Relaxed structures: Fm-3m ThO2(111) on P21/c La2Si2O7(001)

7 cells of ThO2(111) on 2 of La2Si2O7(001), with [12-3] along [110]; the film is strained by +3.7% and −3.4% in the plane and +0.1% along its normal. The learned potential PET-MAD placed the film on the substrate, for up to three pairs of terminations. DFT then relaxed up to 6 Å on each side of the interface, with the rest of the substrate held and the rest of the film rigid, and the same atoms of each slab alone.

The strained slab of Fm-3m ThO2(111) alone (84 O and 42 Th atoms), relaxed in r2SCAN+rVV10:
126
Lattice="5.4243 8.7458 0 -5.4243 8.7458 0 0 0 30.72" pbc="T T F"
O -0.824 1.669 6.56
O -0.049 5.418 6.56
O 3.825 6.667 6.56
O -3.149 7.916 6.56
O 0.726 9.166 6.56
O -2.374 11.665 6.56
O 1.501 12.914 6.56
Th 0.673 3.353 7.323
Th -2.426 5.851 7.323
Th 1.448 7.101 7.323
Th -1.651 9.6 7.323
Th 2.223 10.849 7.323
Th -0.876 13.348 7.323
Th -0.102 17.096 7.323
O -1.634 3.761 8.147
O 2.24 5.01 8.147
O -0.859 7.509 8.147
O 3.015 8.758 8.147
O -3.959 10.008 8.147
O -0.085 11.257 8.147
O 0.69 15.005 8.147
O 0.636 3.382 9.691
O -2.464 5.881 9.691
O 1.411 7.131 9.691
O -1.689 9.63 9.691
O 2.186 10.879 9.691
O -0.914 13.378 9.691
O -0.139 17.126 9.691
Th -1.685 3.793 10.517
Th 2.19 5.043 10.517
Th -0.91 7.542 10.517
Th 2.965 8.791 10.517
Th -4.009 10.04 10.517
Th -0.135 11.29 10.517
Th 0.64 15.038 10.517
O -0.906 1.705 11.33
O -0.131 5.453 11.33
O 3.743 6.702 11.331
O -3.231 7.952 11.331
O 0.644 9.201 11.331
O -2.456 11.7 11.33
O 1.418 12.949 11.33
O -1.734 3.827 12.936
O 2.141 5.077 12.936
O -0.959 7.575 12.936
O 2.916 8.825 12.936
O -4.059 10.074 12.936
O -0.184 11.324 12.936
O 0.591 15.072 12.936
Th -0.945 1.732 13.749
Th -0.17 5.48 13.749
Th 3.705 6.729 13.749
Th -3.269 7.979 13.749
Th 0.605 9.228 13.749
Th -2.494 11.727 13.749
Th 1.38 12.976 13.749
O 0.62 3.385 14.561
O -2.48 5.884 14.561
O 1.395 7.133 14.561
O -1.705 9.632 14.561
O 2.169 10.882 14.561
O -0.93 13.38 14.561
O -0.155 17.129 14.561
O -0.959 1.745 16.166
O -0.184 5.493 16.166
O 3.691 6.743 16.166
O -3.284 7.992 16.166
O 0.591 9.241 16.166
O -2.509 11.74 16.166
O 1.366 12.99 16.166
Th 0.605 3.398 16.98
Th -2.494 5.896 16.98
Th 1.38 7.146 16.98
Th -1.72 9.645 16.98
Th 2.155 10.894 16.98
Th -0.945 13.393 16.98
Th -0.17 17.141 16.98
O -1.705 3.802 17.791
O 2.169 5.051 17.791
O -0.93 7.55 17.791
O 2.944 8.799 17.791
O -4.03 10.049 17.791
O -0.155 11.298 17.791
O 0.62 15.046 17.791
O 0.591 3.411 19.396
O -2.509 5.91 19.396
O 1.366 7.159 19.396
O -1.734 9.658 19.396
O 2.141 10.907 19.396
O -0.959 13.406 19.396
O -0.184 17.154 19.396
Th -1.734 3.825 20.218
Th 2.14 5.075 20.218
Th -0.959 7.573 20.218
Th 2.915 8.823 20.218
Th -4.059 10.072 20.218
Th -0.184 11.322 20.218
Th 0.591 15.07 20.218
O -0.946 1.73 21.041
O -0.171 5.478 21.041
O 3.703 6.728 21.041
O -3.271 7.977 21.041
O 0.603 9.226 21.041
O -2.496 11.725 21.041
O 1.378 12.975 21.041
O -1.796 3.868 22.544
O 2.078 5.117 22.544
O -1.021 7.616 22.544
O 2.853 8.865 22.544
O -4.121 10.115 22.544
O -0.246 11.364 22.544
O 0.528 15.112 22.544
Th -0.985 1.768 23.388
Th -0.21 5.516 23.388
Th 3.664 6.765 23.388
Th -3.31 8.015 23.388
Th 0.565 9.264 23.388
Th -2.535 11.763 23.388
Th 1.34 13.012 23.388
O 0.515 3.449 24.126
O -2.585 5.948 24.126
O 1.29 7.197 24.126
O 5.164 8.447 24.126
O -1.81 9.696 24.126
O 2.065 10.945 24.126
O -1.035 13.444 24.126

The interface (24 La, 168 O, 24 Si and 42 Th atoms), relaxed in r2SCAN+rVV10:
258
Lattice="5.4243 8.7458 0 -5.4243 8.7458 0 0 0 53.76" pbc="T T F"
O -0.005 4.089 7.212
O -0.005 12.835 7.212
O -2.684 12.591 7.381
O 2.74 12.591 7.381
La 1.495 5.597 7.462
La 1.495 14.343 7.462
Si -1.318 4.247 8.111
Si -1.318 12.992 8.111
O -1.51 5.895 8.347
O -1.51 14.64 8.347
O -1.134 3.49 9.544
O 1.218 6.728 9.509
O -1.134 12.236 9.544
O 1.218 15.474 9.509
La -1.241 7.782 9.745
La 4.183 7.782 9.745
O 0.071 1.001 9.799
O 0.071 9.747 9.799
O -2.416 9.898 10.133
O 3.008 9.898 10.133
Si -1.078 2.062 10.316
Si -1.078 10.808 10.316
Si -4.023 6.577 11.115
Si 1.401 6.577 11.115
O 1.389 5.036 11.588
O -2.671 7.328 11.606
O 2.753 7.328 11.606
O 1.389 13.782 11.588
O 0.139 7.409 11.751
O 0.139 16.154 11.751
O -0.738 2.287 11.893
La -4.012 9.739 11.859
La 1.412 9.739 11.859
O -0.738 11.032 11.893
O -3.46 11.619 13.03
O 1.965 11.619 13.03
Si 1.575 4.435 13.093
Si 1.575 13.18 13.093
La -1.223 7.076 13.78
La 4.201 7.076 13.78
O -2.616 5.109 13.908
O 2.808 5.109 13.908
O 0.219 4.668 13.974
O 0.219 13.414 13.974
O 0.138 0.736 14.137
O -2.697 9.041 14.071
O 2.728 9.041 14.071
O 0.138 9.482 14.137
La -1.255 2.703 14.264
La -1.255 11.449 14.264
O -4.443 7.246 15.015
O 0.981 7.246 15.015
Si -4.053 8.808 14.951
Si 1.371 8.808 14.951
La 1.495 5.317 16.135
O -1.645 6.428 16.079
O 3.78 6.428 16.079
La 1.495 14.063 16.135
O -2.654 11.843 16.27
O 2.77 11.843 16.27
O -3.883 9.431 16.445
O 1.542 9.431 16.445
O 0.181 3.019 16.527
O 0.181 11.764 16.527
Si -3.879 10.971 16.951
Si 1.545 10.971 16.951
Si -1.358 6.52 17.662
Si -1.358 15.266 17.662
O 0.006 5.727 18.086
O 0.006 14.473 18.086
O -1.354 8.061 18.168
O 4.07 8.061 18.168
O -2.583 5.648 18.343
O 2.841 5.648 18.343
La -1.307 3.428 18.478
O -3.592 11.064 18.534
O 1.832 11.064 18.534
La -1.307 12.174 18.478
O -0.794 1.5 19.598
O -0.794 10.246 19.598
Si -1.184 8.684 19.662
Si 4.24 8.684 19.662
La 1.442 6.043 20.349
La 1.442 14.788 20.349
O 0.049 8.01 20.476
O -2.54 8.451 20.542
O 2.884 8.451 20.542
O 0.049 16.756 20.476
O -0.031 4.078 20.639
O -0.031 12.824 20.639
O -2.621 12.383 20.705
O 2.803 12.383 20.705
La -4.014 10.415 20.832
La 1.41 10.415 20.832
Si -1.393 4.325 21.516
O 3.616 5.873 21.541
Si -1.382 13.069 21.514
O -1.795 5.879 21.571
O 0.952 6.61 22.645
La -1.22 7.856 22.659
O 0.847 15.016 22.738
La 4.165 7.73 22.759
O 0.094 10.12 22.844
O 2.842 10.088 22.944
O 0.04 1.345 23.027
O -1.247 3.701 23.032
O -1.186 12.478 23.025
O -2.515 10.17 23.118
Si -1.291 2.153 23.526
Si -1.144 10.945 23.529
Si 1.163 6.793 24.233
Si 1.275 15.4 24.244
O -2.816 7.576 24.323
O 2.547 7.591 24.542
O 0.077 7.911 24.732
O 0.13 16.456 24.76
La 1.508 9.71 24.912
O 0.833 5.375 24.954
La -3.925 9.618 24.99
O -0.796 10.823 25.116
O 3.92 10.846 25.14
O 1.51 14.147 25.288
O -2.128 13.634 25.727
O 1.312 2.997 25.81
Si 1.789 4.546 26.021
La -1.041 4.013 26.552
La -0.545 12.543 26.754
Si 1.759 14.318 26.959
O -2.29 6.301 27.325
O 1.999 12.69 27.265
O 1.079 4.921 27.431
O 0.28 14.723 27.465
O -0.794 3.046 28.626
O -1.758 12.881 28.681
O 0.77 10.495 28.815
O -2.988 9.322 28.93
O 3.97 8.143 29.048
O 0.123 6.923 29.167
O 1.684 14.319 29.58
Th 0.843 4.813 29.741
Th -2.184 7.236 29.688
Th -0.616 14.797 29.743
Th 0.068 0.998 29.77
Th 1.649 8.492 29.786
Th 2.334 12.215 29.79
Th -1.487 10.918 29.883
O 1.619 2.718 30.526
O 2.474 6.303 30.517
O -1.332 5.027 30.551
O -4.59 7.778 30.588
O 3.191 10.203 30.586
O -0.657 8.938 30.658
O 0.078 12.517 30.663
O 0.044 1.068 32.134
O -2.258 7.24 32.124
O 1.646 8.488 32.119
O 0.856 4.788 32.208
O -1.563 11.001 32.217
O 2.384 12.269 32.199
O -0.693 14.771 32.157
Th 1.592 2.699 32.99
Th -1.483 5.178 32.96
Th 2.406 6.417 32.976
Th -4.579 7.681 32.965
Th -0.73 8.909 33.002
Th 3.162 10.185 32.991
Th 0.068 12.68 32.99
O -0.711 3.091 33.799
O 0.069 6.851 33.795
O 3.948 8.098 33.787
O -3.051 9.324 33.793
O 0.838 10.565 33.784
O -2.254 13.097 33.8
O 1.615 14.349 33.794
O 1.563 2.714 35.397
O -1.536 5.213 35.397
O 2.338 6.462 35.397
O -4.636 7.711 35.397
O -0.762 8.961 35.397
O 3.113 10.21 35.397
O 0.013 12.709 35.397
Th -0.747 3.117 36.211
Th 0.028 6.865 36.211
Th 3.902 8.115 36.211
Th -3.072 9.364 36.211
Th 0.803 10.613 36.211
Th -2.297 13.112 36.211
Th 1.577 14.361 36.211
O 0.042 1.022 37.022
O 0.817 4.771 37.022
O -2.283 7.269 37.022
O 1.592 8.519 37.022
O -1.508 11.018 37.022
O 2.367 12.267 37.022
O -0.733 14.766 37.022
O -0.762 3.13 38.627
O 0.013 6.878 38.627
O 3.888 8.128 38.627
O -3.086 9.377 38.627
O 0.788 10.627 38.627
O -2.311 13.125 38.627
O 1.563 14.375 38.627
Th 0.028 1.035 39.441
Th 0.802 4.783 39.441
Th -2.297 7.282 39.441
Th 1.577 8.531 39.441
Th -1.522 11.03 39.441
Th 2.352 12.279 39.441
Th -0.747 14.778 39.441
O 1.592 2.688 40.252
O -1.508 5.187 40.252
O 2.367 6.436 40.252
O -4.607 7.686 40.252
O -0.733 8.935 40.252
O 3.142 10.185 40.252
O 0.042 12.684 40.252
O 0.013 1.048 41.857
O 0.788 4.796 41.857
O -2.311 7.295 41.857
O 1.563 8.544 41.857
O -1.536 11.043 41.857
O 2.338 12.293 41.857
O -0.762 14.791 41.857
Th 1.563 2.712 42.68
Th -1.537 5.21 42.68
Th 2.338 6.46 42.68
Th -4.636 7.709 42.68
Th -0.762 8.959 42.68
Th 3.113 10.208 42.68
Th 0.013 12.707 42.68
O -0.749 3.115 43.502
O 0.026 6.863 43.502
O 3.9 8.113 43.502
O -3.074 9.362 43.502
O 0.801 10.612 43.502
O -2.299 13.111 43.502
O 1.576 14.36 43.502
O 1.501 2.754 45.005
O -1.599 5.253 45.005
O 2.276 6.502 45.005
O -4.699 7.752 45.005
O -0.824 9.001 45.005
O 3.05 10.251 45.005
O -0.049 12.749 45.005
Th -0.788 3.153 45.849
Th -0.013 6.901 45.849
Th 3.862 8.151 45.849
Th -3.112 9.4 45.849
Th 0.762 10.649 45.849
Th -2.337 13.148 45.849
Th 1.537 14.398 45.849
O -0.063 1.086 46.587
O 0.712 4.834 46.587
O -2.388 7.333 46.587
O 1.487 8.582 46.587
O -1.613 11.081 46.587
O 2.262 12.331 46.587
O -0.838 14.829 46.587
